Relaxed structures: amorphous Hf52La28Al20 oxynitride with 35% N

A learned potential made each cell by melting and quenching, and DFT then relaxed it at 0 K.

A cell of the glass, with its volume free (Al8Hf21La11N21O39), relaxed in r2SCAN+rVV10:
100
Lattice="11.0675 0 0 0 11.0675 0 0 0 11.0675" pbc="T T T"
O 9.217 1.968 0.241
O 2.936 9.498 0.208
N 8.474 8.72 0.252
O 3.416 3.563 0.526
O 2.214 1.14 0.644
Al 1.785 2.861 0.751
O 10.775 5.914 0.753
O 5.386 8.652 0.807
Al 4.419 10.128 0.837
Hf 1.28 10.317 0.922
Hf 4.558 1.817 1.027
La 9.881 3.905 1.337
Hf 4.341 6.846 1.274
La 9.182 10.959 1.291
O 6.313 6.298 1.436
N 6.53 2.19 1.507
Hf 7.255 8.066 1.792
N 2.381 6.376 1.859
Hf 0.557 7.257 1.859
O 10.792 9.24 2.153
N 4.579 0.122 2.281
N 1.125 3.448 2.378
O 7.325 10.076 2.543
O 0.548 0.42 2.648
O 8.608 5.066 2.832
O 2.126 9.323 2.764
La 6.431 4.349 2.892
Hf 6.655 0.927 3.125
O 8.672 1.22 3.155
Hf 2.627 4.72 3.206
O 4.5 5.729 3.327
N 3.673 2.82 3.368
O 5.54 8.303 3.407
Hf 1.715 1.827 3.581
O 8.248 7.872 3.584
Al 0.611 9.925 3.553
O 10.989 6.81 3.746
Hf 3.888 9.886 3.843
Hf 9.126 6.178 4.429
N 6.448 2.458 4.574
Hf 7.09 9.379 4.589
N 2.811 0.418 4.791
N 5.567 10.789 4.788
Hf 4.499 1.76 4.959
O 7.043 5.692 5.002
Hf 5.123 6.914 5.008
La 9.326 1.875 5.185
O 9.84 4.381 5.247
N 1.963 4.985 5.177
N 0.718 2.225 5.342
N 0.451 9.769 5.319
N 3.621 8.365 5.354
Al 0.44 4.04 5.731
La 1.449 7.441 5.68
O 8.369 10.524 5.728
N 6.386 8.246 6.154
Hf 1.349 0.455 6.431
N 9.662 7.23 6.383
O 4.152 2.86 6.601
La 6.592 3.96 6.628
N 4.703 5.694 6.656
Hf 10.007 9.489 6.698
Hf 4.736 9.666 6.804
Hf 3.051 4.651 6.985
O 10.346 0.441 7.176
O 8.186 2.232 7.211
Hf 7.783 7.497 7.441
O 2.914 10.477 7.418
O 0.32 4.645 7.452
Al 10.045 5.808 7.632
N 5.748 0.192 7.655
Hf 7.705 0.383 7.73
O 8.346 5.286 7.892
O 2.457 6.54 7.987
O 1.567 1.454 8.206
O 0.233 9.039 8.167
N 8.502 9.3 8.285
Hf 4.846 6.623 8.634
N 4.616 8.645 8.562
La 3.908 1.422 8.699
O 3.148 3.92 8.906
O 5.807 4.657 8.92
La 2.346 8.843 9.072
O 10.297 6.672 9.17
N 6.833 7.044 9.189
La 10.602 1.709 9.267
Al 7.392 5.291 9.464
O 7.69 0.85 9.706
La 6.514 9.494 9.831
Hf 10.014 8.547 9.891
Al 4.445 4.209 10.131
La 1.412 5.557 10.069
O 5.408 2.665 10.311
N 4.039 6.067 10.498
O 0.63 3.383 10.606
O 7.926 4.081 10.596
O 10.897 10.658 10.578
O 4.846 0.217 10.674
Al 7.346 2.358 10.809
O 0.73 8.261 10.993

A cell of the glass, with its volume free (Al8Hf21La11N21O39), relaxed in r2SCAN+rVV10:
100
Lattice="11.2327 0 0 0 11.2327 0 0 0 11.2327" pbc="T T T"
Hf 5.646 3.045 0.3
Al 7.921 8.275 0.31
O 0.011 0.188 0.37
Hf 7.842 5.512 0.549
Hf 2.564 7.114 0.573
O 9.698 8.721 0.622
Hf 9.395 2.87 0.733
O 2.929 5.015 0.733
O 8.675 0.99 0.822
O 3.592 2.609 1.032
N 0.111 3.576 1.05
Hf 6.939 0.077 1.507
O 5.747 4.782 1.455
O 0.646 6.872 1.517
O 4.982 10.371 1.616
Al 1.886 3.135 1.653
O 7.67 7.344 1.794
La 1.34 10.558 1.823
N 8.622 4.367 2.154
O 6.457 2.008 2.348
Hf 3.852 5.044 2.557
N 3.29 7.085 2.564
N 1.955 1.535 2.768
La 5.599 8.188 2.816
Hf 10.628 4.51 2.883
O 7.435 10.045 3.02
Hf 6.765 3.916 3.125
N 1.728 4.473 3.191
La 4.177 0.868 3.346
La 9.446 8.447 3.405
Hf 1.352 6.776 3.527
O 10.417 10.831 3.502
O 5.648 5.848 3.634
O 0.64 8.683 3.643
O 4.483 3.393 3.665
N 10.424 2.776 3.816
O 10.628 6.273 3.903
Al 9.948 1.089 4.436
Hf 1.172 2.448 4.351
O 4.993 9.704 4.411
O 2.471 10.451 4.395
O 8.269 1.017 5.051
N 7.179 4.054 5.075
O 7.626 7.581 5.108
Hf 0.515 10.171 5.168
Al 4.132 3.207 5.422
O 2.136 6.661 5.446
N 0.198 0.967 5.638
Hf 6.394 5.886 5.566
La 6.942 10.215 5.576
N 5.07 1.652 5.708
Hf 3.38 9.13 5.673
O 2.433 2.972 5.881
O 4.584 4.786 5.987
N 9.809 9.357 6.009
Hf 7.13 2.266 6.071
O 4.687 7.424 6.098
Al 3.534 6.1 6.32
Al 8.631 7.99 6.593
N 1.551 9.181 6.757
O 4.278 10.165 7.053
Al 4.729 0.663 7.249
O 9.604 6.685 7.171
O 8.224 3.023 7.513
O 6.762 5.885 7.527
La 0.652 6.755 7.521
N 6.547 0.549 7.684
La 0.908 2.231 7.695
N 7.38 8.852 7.687
O 3.158 6.023 8.006
Hf 10.393 10.055 7.955
O 11.124 4.512 8.18
O 3.355 1.083 8.311
O 0.578 0.086 8.544
La 8.74 5.069 8.496
La 5.503 7.365 8.716
La 2.387 9.973 9.019
Hf 6.961 10.223 9.03
N 9.014 10.955 9.149
O 10.937 8.548 9.153
La 7.791 1.869 9.354
O 5.018 9.64 9.748
N 1.931 3.274 9.767
N 4.696 3.576 9.826
Hf 3.215 5.014 9.797
O 9.954 2.856 10.014
N 1.294 6.175 10.116
Hf 3.406 1.96 10.15
Hf 0.219 4.334 10.279
O 7.249 7.054 10.431
O 4.081 6.836 10.502
N 9.722 5.758 10.823
N 7.581 3.662 10.939
Hf 11.021 7.347 10.925
O 3.053 0.049 10.975
N 5.764 1.034 10.957
Hf 9.559 10.649 11.072
Al 4.734 10.742 11.116
O 1.716 8.832 11.223
N 7.435 9.965 11.225

A cell of the glass, with its volume free (Al8Hf21La11N21O39), relaxed in r2SCAN+rVV10:
100
Lattice="11.2867 0 0 0 11.2867 0 0 0 11.2867" pbc="T T T"
Hf 0.367 7.4 0.116
O 3.141 1.13 0.309
O 1.902 8.765 0.36
O 10.182 5.935 0.528
La 9.756 0.89 0.69
La 8.264 7.725 0.733
La 4.541 8.133 0.723
O 10.849 3.05 0.84
Al 6.996 10.578 0.885
N 5.562 3.28 1.053
O 0.611 0.216 1.281
O 1.968 3.804 1.432
Al 2.295 5.53 1.361
O 6.128 0.761 1.666
O 8.408 2.609 1.666
Hf 9.483 4.32 1.65
O 7.686 5.331 1.688
O 10.913 8.49 1.677
Hf 1.832 1.806 1.936
N 3.983 5.863 1.936
O 6.521 9.174 1.921
Hf 1.47 9.811 2.114
Al 6.79 2.37 2.193
O 8.389 10.882 2.155
O 3.465 9.511 2.351
O 3.644 2.119 2.796
Hf 4.578 3.888 2.784
N 1.215 6.172 2.907
O 2.08 0.209 3.28
O 0.604 2.416 3.522
N 8.636 7.687 3.534
La 4.404 11.242 3.462
N 9.813 4.714 3.616
Hf 7.551 5.941 3.648
Hf 10.893 7.545 3.598
Hf 7.79 9.749 3.661
N 6.246 3.127 3.767
Hf 3.209 6.332 3.8
N 0.746 9.238 3.975
Hf 0.691 4.317 4.053
N 5.494 5.962 4.297
N 2.829 4.402 4.501
La 0.374 0.271 4.905
O 9.315 10.267 4.867
N 6.642 11.182 4.89
N 3.476 7.942 5.024
O 6.505 8.59 5.223
O 8.518 2.116 5.302
Al 5.167 7.474 5.406
Hf 6.208 2.021 5.52
Hf 9.206 3.942 5.573
N 7.897 5.485 5.621
O 4.246 1.454 5.659
N 11.162 7.282 5.683
Hf 1.709 8.552 5.752
O 11.197 4.084 5.975
Al 6.097 5.214 5.973
Hf 8.477 0.25 6.29
Hf 3.319 3.46 6.263
Al 6.198 9.981 6.296
La 8.708 7.693 6.391
O 1.93 10.442 6.362
O 1.941 2 6.615
N 5.479 3.682 6.731
O 5.579 6.648 6.932
O 10.341 0.282 7.022
Hf 3.33 0.439 7.275
N 6.975 1.349 7.409
N 4.802 10.323 7.389
O 2.632 4.82 7.491
N 7.691 9.988 7.53
La 0.526 6.01 7.648
O 2.05 7.71 7.626
O 8.608 3.712 7.669
La 0.073 2.142 8.201
O 9.345 6.462 8.194
Hf 6.754 3.083 8.518
O 1.861 0.228 8.848
La 4.172 6.131 8.75
Hf 6.103 11.239 8.776
Al 9.128 4.892 8.916
N 4.351 1.262 9.057
La 9.673 10.066 9.075
O 10.767 4.378 9.251
La 2.208 9.248 9.315
O 5.4 4.287 9.594
O 11.173 8.272 9.706
O 10.179 0.786 9.757
N 1.654 2.822 9.782
O 4.004 8.115 9.794
Al 2.682 1.402 9.892
O 6.827 1.707 10.043
O 7.999 4.352 10.124
Hf 0.736 4.115 10.847
O 5.718 10.742 10.849
N 1.751 5.95 10.942
O 8.316 10.042 10.983
N 6.382 6.891 11.085
Hf 5.153 1.522 11.198
Hf 6.418 4.911 11.235

A cell of the glass, with its volume free (Al8Hf21La11N21O39), relaxed in r2SCAN+rVV10:
100
Lattice="11.1633 0 0 0 11.1633 0 0 0 11.1633" pbc="T T T"
Hf 0.225 0.472 0.063
O 4.383 2.777 0.078
N 2.682 7.409 0.162
O 10.003 5.329 0.368
O 1.641 10.057 0.351
N 1.794 4.713 0.6
La 6.679 8.855 0.559
N 9.599 10.636 0.594
N 1.757 1.778 0.698
Hf 11.069 3.713 0.74
N 5.404 5.81 0.805
O 6.471 11.115 0.889
Hf 5.847 3.608 1.126
Al 9.475 6.828 1.085
La 3.989 0.504 1.194
O 10.936 7.821 1.179
Hf 3.246 5.799 1.407
Hf 1.662 8.489 1.666
O 3.806 9.259 1.846
O 8.118 6.875 2.196
O 9.201 3.336 2.36
Al 6.467 6.133 2.397
Al 9.689 10.93 2.389
Al 1.477 1.735 2.524
N 5.926 2.045 2.522
Al 6.717 0.379 2.616
N 11.101 0.826 2.744
N 0.704 3.408 2.846
O 2.204 6.777 2.89
O 8.361 0.82 3.04
O 3.661 4.451 2.963
O 6.633 4.492 3.002
Al 10.384 2.436 3.279
O 2.788 0.953 3.457
N 6.084 10.081 3.529
N 5.851 7.19 3.713
Hf 4.465 8.681 3.67
O 1.772 9.298 3.667
O 9.648 9.731 3.674
Hf 7.729 2.903 3.757
Hf 1.787 4.727 3.881
La 8.037 8.307 4.221
La 4.537 2.762 4.434
Al 2.402 10.748 4.608
O 9.604 2.452 4.852
N 0.56 5.854 5.01
Hf 1.575 7.614 5
N 3.938 9.955 5.25
N 6.747 1.641 5.265
O 2.383 3.421 5.294
La 9.706 0.157 5.516
N 3.515 7.324 5.548
Hf 5.788 10.981 5.491
O 7.727 4.113 5.587
La 6.07 5.929 5.869
O 7.691 10.052 5.883
O 1.337 0.211 5.978
O 8.857 6.95 5.985
O 4.002 1.204 6.233
La 10.029 4.698 6.16
N 0.441 8.625 6.379
O 4.956 4.033 6.451
Hf 2.13 2.061 6.687
Hf 7.454 2.455 7.032
O 0.234 2.671 6.991
Al 10.126 7.689 7.02
Hf 4.155 8.649 6.978
O 6.088 7.865 7.156
N 5.587 10.4 7.482
O 8.79 1.079 7.63
O 9.39 9.11 7.803
Hf 7.292 9.367 7.78
Hf 0.978 10.035 7.757
O 2.949 10.098 8.044
O 8.94 3.588 8.158
O 10.351 6.394 8.243
Hf 4.455 0.675 8.389
Hf 4.81 3.761 8.376
N 6.038 2.086 8.508
N 3.089 2.361 8.489
O 3.425 7.525 8.623
Hf 10.535 2.284 8.738
N 6.069 5.408 8.755
N 0.134 0.3 9.12
O 1.075 8.682 9.266
O 3.452 4.904 9.562
N 0.545 3.668 9.727
La 8.26 5.162 9.734
La 1.2 6.131 9.654
O 7.606 9.9 9.71
Hf 4.773 6.452 9.888
La 9.952 9.017 10.106
Hf 3.051 9.096 10.062
O 5.105 8.436 10.241
O 4.047 10.961 10.188
Hf 2.452 3.14 10.424
La 7.854 1.043 10.502
O 8.477 7.389 10.846
O 10.032 2.112 10.877
O 7.331 3.368 11.074

A cell of the glass, with its volume free (Al8Hf21La12N22O39), relaxed in r2SCAN+rVV10:
102
Lattice="11.2259 0 0 0 11.2259 0 0 0 11.2259" pbc="T T T"
Al 3.138 3.802 0.061
N 5.53 6.39 0.079
Al 3.125 1.304 0.306
O 9.139 2.352 0.322
La 0.506 6.073 0.331
O 8.031 8.451 0.269
N 4.466 2.508 0.416
O 3.809 9.069 0.529
Hf 9.902 9.167 0.483
La 6.261 9.783 0.466
N 8.64 5.351 0.694
O 0.564 0.481 0.796
Hf 11.141 2.477 0.855
Hf 6.676 4.946 1.015
Hf 2.138 10.049 1.047
O 8.638 10.888 1.016
N 2.846 5.208 1.124
O 3.069 0.533 1.915
La 4.099 7.135 1.917
O 10.319 7.471 1.869
N 0.436 3.873 2.207
O 10.546 9.84 2.452
O 6.879 6.619 2.588
O 6.322 3.775 2.711
Hf 8.898 6.225 2.678
O 10.196 1.754 2.761
O 1.463 6.906 2.787
Al 0.325 8.352 2.92
O 1.821 9.422 2.883
Hf 2.088 4.739 3.014
Hf 9.072 11.189 2.978
La 4.774 1.845 3.114
Al 10.634 3.323 3.601
O 4.902 8.725 3.625
La 1.049 0.398 3.75
O 7.561 1.292 3.789
N 9.254 4.529 3.768
O 3.541 6.017 3.937
N 7.776 9.815 3.885
N 3.13 3.22 4.112
Hf 7.662 3.266 4.203
Hf 6.685 7.897 4.292
O 8.696 7.24 4.513
O 0.145 8.229 4.671
O 5.235 0.155 4.842
O 10.234 11.191 4.837
Al 6.967 11.12 4.908
O 0.17 2.481 5.04
Hf 4.63 4.678 5.04
N 1.091 5.173 4.976
Hf 1.799 7.076 4.975
O 5.99 3.171 5.309
N 6.042 6.139 5.414
Hf 4.175 9.612 5.384
O 2.396 10.855 5.437
La 9.448 9.148 5.673
Hf 1.804 3.399 5.898
O 8.69 3.225 6.045
N 3.39 7.774 6.17
N 6.052 8.91 6.168
La 10.15 5.536 6.36
O 7.855 0.146 6.452
La 9.865 1.459 6.843
N 3.621 4.444 6.778
Hf 5.269 7.192 6.93
O 0.809 7.062 7.005
Al 2.313 0.017 7.192
N 2.222 1.888 7.526
O 3.901 10.475 7.516
La 6.984 3.734 7.605
N 0.724 4.341 7.563
O 9.569 7.914 7.684
Hf 2.26 5.832 7.877
Al 3.718 2.964 8.033
N 1.103 10.051 8.141
La 6.06 11.135 8.07
O 6.322 5.974 8.322
N 5.294 2.252 8.501
O 8.906 5.087 8.558
O 3.976 6.78 8.648
Hf 0.118 8.197 8.69
O 8.478 2.167 8.84
Hf 1.076 3.147 9.142
O 11.046 1.511 9.184
La 3.41 8.926 9.349
N 3.047 4.203 9.432
O 1.522 6.933 9.466
La 7.987 7.264 9.494
O 5.844 9.15 9.465
Hf 5.009 5.357 9.727
O 9.791 10.411 9.919
Hf 0.618 11.031 9.893
Al 5.76 2.274 10.325
Hf 8.96 4.038 10.294
O 10.179 7.56 10.274
Hf 8.609 0.826 10.424
N 6.652 3.961 10.389
O 2.713 11.214 10.433
N 6.621 0.594 10.483
N 11.025 4.022 10.547
N 0.799 9.188 10.984
O 1.859 2.508 11.182

A cell of the glass, with its volume free (Al8Hf21La11N21O39), relaxed in r2SCAN+rVV10:
100
Lattice="11.2645 0 0 0 11.2645 0 0 0 11.2645" pbc="T T T"
La 5.214 8.539 -0.001
O 9.171 10.881 0.022
Hf 6.288 3.598 0.088
Al 2.323 10.992 0.269
O 7.318 1.995 0.821
O 0.963 3.146 0.912
N 9.886 4.624 0.998
O 2.886 1.201 1.085
O 7.083 5.119 1.137
O 4.63 3.157 1.228
O 7.219 8.655 1.202
La 11.156 8.797 1.255
Hf 2.785 6.236 1.501
O 0.864 6.62 1.743
O 3.93 7.862 1.842
O 1.897 10.12 1.755
La 5.166 0.887 2.127
Hf 8.706 0.906 2.141
Hf 0.165 4.738 2.31
N 10.392 11.164 2.605
La 1.037 1.299 2.681
N 2.798 4.764 2.837
Al 7.582 9.253 2.812
La 8.22 6.191 2.918
N 7.25 11.062 3.01
Al 4.245 3.576 3.196
O 9.259 8.706 3.217
O 8.698 2.254 3.584
O 5.709 2.497 3.564
O 0.032 3.15 3.643
O 3.179 2.22 3.748
La 3.051 9.146 3.667
N 10.287 5.587 3.823
O 6.778 7.96 3.799
Al 10.152 10.047 4.031
O 2.381 7.156 4.215
Al 3.07 5.553 4.496
O 0.461 9.225 4.499
O 4.736 4.84 4.562
Hf 9.718 3.751 4.739
O 7.768 4.686 4.741
O 4.482 11.218 4.733
O 1.496 0.382 4.821
La 7.014 1.375 5.133
La 0.239 6.969 5.311
Hf 3.096 1.305 5.502
Al 6.203 4.76 5.608
O 4.573 8.506 5.649
O 2.018 5.233 5.839
Hf 6.618 7.933 5.75
N 9.785 10.729 5.763
O 9.013 2.407 6.172
O 8.595 7.993 6.329
Hf 0.701 10.445 6.31
O 6.731 9.909 6.442
O 10.767 4.375 6.52
O 6.158 3.296 6.613
Hf 4.692 10.241 6.608
N 6.302 6.192 6.766
Al 9.719 0.99 6.866
N 2.75 2.658 7.052
O 0.755 8.616 7.21
Hf 8.633 9.794 7.249
N 2.631 10.919 7.159
O 5.1 0.905 7.322
Hf 1.317 4.224 7.374
N 0.062 0.773 7.665
Hf 4.746 2.865 8.075
N 8.48 0.526 8.173
La 8.384 3.612 8.205
Hf 1.906 1.242 8.54
O 4.308 4.781 8.542
O 1.655 5.889 8.514
O 4.773 9.642 8.507
Hf 5.907 6.258 8.737
La 2.487 8.948 8.887
N 9.632 9.401 9.015
La 10.834 7.25 9.103
O 1.25 3.183 9.372
Hf 4.98 0.17 9.474
N 6.241 2.255 9.55
N 9.878 5.003 9.477
Al 3.112 5.703 9.488
O 4.125 7.166 9.512
Hf 10.436 0.082 9.562
O 6.927 7.798 9.64
N 3.627 1.818 9.695
N 6.98 4.884 9.759
N 9.658 2.047 10.13
N 1.151 11.245 10.149
Hf 7.748 1.02 10.17
O 1.119 8.181 10.536
N 6.527 10.65 10.527
Hf 10.822 3.559 10.635
Hf 8.255 9.095 10.6
O 3.759 10.327 10.795
Hf 8.638 5.69 10.985
N 3.064 5.047 11.145
Hf 2.812 2.99 11.244
N 9.469 7.543 11.21
